Relaxed surfaces of ZnPd5Mn2 (Cmmm)

Miller indices refer to the conventional cell with roughly a = 8.1 Å, b = 7.2 Å, c = 4.0 Å. A slab's termination, or an adsorbate's site, needn't be the most stable one. Unless it was free, the lattice is the bulk crystal's, which may come from another functional.

A (221) slab (10 Mn, 25 Pd and 5 Zn atoms, net moment 46.6 μB), relaxed in r2SCAN:
40
Lattice="5.4212 0 0 0.6252 9.6637 0 0 0 23.468" pbc="T T F"
Pd 1.057 0.942 7.211
Mn 1.679 5.796 7.197
Pd 2.715 3.33 7.251
Zn 5.379 3.257 7.289
Pd 3.058 8.161 7.263
Mn 3.787 0.821 7.379
Pd 4.396 5.634 7.423
Pd 5.762 8.101 7.363
Pd 1.05 4.329 9.358
Mn 1.65 9.132 9.401
Pd 2.398 1.828 9.484
Pd 5.106 1.818 9.521
Pd 2.699 6.666 9.49
Zn 5.415 6.657 9.529
Mn 3.755 4.175 9.573
Pd 4.344 8.99 9.644
Mn 1.029 2.819 11.627
Pd 1.068 7.659 11.627
Pd 2.085 0.331 11.734
Zn 4.796 0.331 11.734
Pd 2.398 5.162 11.734
Pd 5.109 5.162 11.734
Pd 3.728 2.666 11.841
Mn 3.767 7.506 11.841
Pd 0.453 1.335 13.824
Zn 4.803 3.668 13.939
Mn 1.041 6.15 13.895
Pd 5.112 8.507 13.947
Pd 2.097 3.659 13.978
Pd 2.398 8.497 13.984
Mn 3.146 1.193 14.067
Pd 3.746 5.996 14.11
Pd 0.4 4.691 16.045
Pd 4.455 2.224 16.105
Mn 1.009 9.504 16.089
Pd 1.738 2.164 16.205
Pd 2.081 6.995 16.217
Zn 4.839 7.068 16.179
Mn 3.118 4.529 16.271
Pd 3.739 9.383 16.257

A (100) slab (6 Mn, 15 Pd and 3 Zn atoms, net moment 28.1 μB), relaxed in r2SCAN with the first 8 atoms held:
24
Lattice="4.0121 0 0 0 7.2112 0 0 0 24.5803" pbc="T T F"
Pd 0 0 11.188
Pd 2.006 2 11.188
Zn 0 3.606 11.188
Pd 2.006 5.211 11.188
Mn 2.006 0 13.033
Pd 0 1.803 13.213
Pd 0 5.408 13.213
Mn 2.006 3.606 13.392
Pd 0 3.606 7.108
Zn 0 0 7.235
Pd 2.006 1.557 7.212
Pd 2.006 5.655 7.212
Mn 2.006 3.606 8.92
Pd 0 1.845 9.167
Pd 0 5.366 9.167
Mn 2.006 0 9.362
Zn 0 0 15.173
Pd 2.006 1.612 15.238
Pd 2.006 5.599 15.238
Pd 0 3.606 15.297
Mn 2.006 3.606 17.075
Pd 0 1.661 17.205
Pd 0 5.55 17.205
Mn 2.006 0 17.419

A (110) slab (8 Mn, 20 Pd and 4 Zn atoms, net moment 37.2 μB), relaxed in r2SCAN:
32
Lattice="5.4212 0 0 0 8.0242 0 0 0 25.0502" pbc="T T F"
Pd 3.246 0 7.23
Zn 0.632 0 7.378
Pd 4.983 2.029 8.412
Pd 4.983 5.995 8.412
Mn 2.27 2.038 8.619
Mn 2.27 5.987 8.619
Pd 3.66 0 9.838
Pd 0.918 4.012 9.812
Pd 3.622 4.012 9.756
Pd 0.956 0 9.912
Mn 5.023 2.02 11.066
Mn 5.023 6.004 11.066
Pd 2.324 2.012 11.328
Pd 2.324 6.013 11.328
Pd 3.972 0 12.534
Zn 1.227 4.012 12.489
Pd 3.95 4.012 12.516
Zn 1.274 0 12.562
Pd 0.177 2.001 13.722
Pd 0.177 6.024 13.722
Mn 2.899 1.992 13.984
Mn 2.899 6.033 13.984
Pd 1.545 4.012 15.138
Pd 1.583 0 15.238
Pd 4.261 4.012 15.212
Pd 4.3 0 15.295
Mn 0.23 1.975 16.431
Mn 0.23 6.05 16.431
Pd 2.939 1.983 16.638
Pd 2.939 6.041 16.638
Zn 1.868 4.012 17.672
Pd 4.676 4.012 17.82

A (001) slab (6 Mn, 15 Pd and 3 Zn atoms, net moment 28 μB), relaxed in r2SCAN with the first 8 atoms held:
24
Lattice="5.4212 0 0 -0.6252 5.3851 0 0 0 24.3103" pbc="T T F"
Zn 0 0 11.152
Pd 2.711 0 11.152
Pd -0.313 2.693 11.152
Pd 2.398 2.693 11.152
Pd 1.068 1.199 13.158
Mn 3.776 1.466 13.158
Mn 1.02 3.92 13.158
Pd 3.728 4.186 13.158
Zn 0 0 7.12
Pd 2.711 0 7.189
Pd -0.313 2.693 7.189
Pd 2.398 2.693 7.206
Pd 1.055 1.184 9.135
Mn 3.765 1.475 9.127
Mn 1.031 3.91 9.127
Pd 3.741 4.201 9.135
Zn 0 0 15.121
Pd 2.711 0 15.187
Pd -0.313 2.693 15.187
Pd 2.398 2.693 15.213
Pd 1.012 1.137 17.132
Pd 3.784 4.248 17.132
Mn 3.747 1.491 17.177
Mn 1.049 3.894 17.177
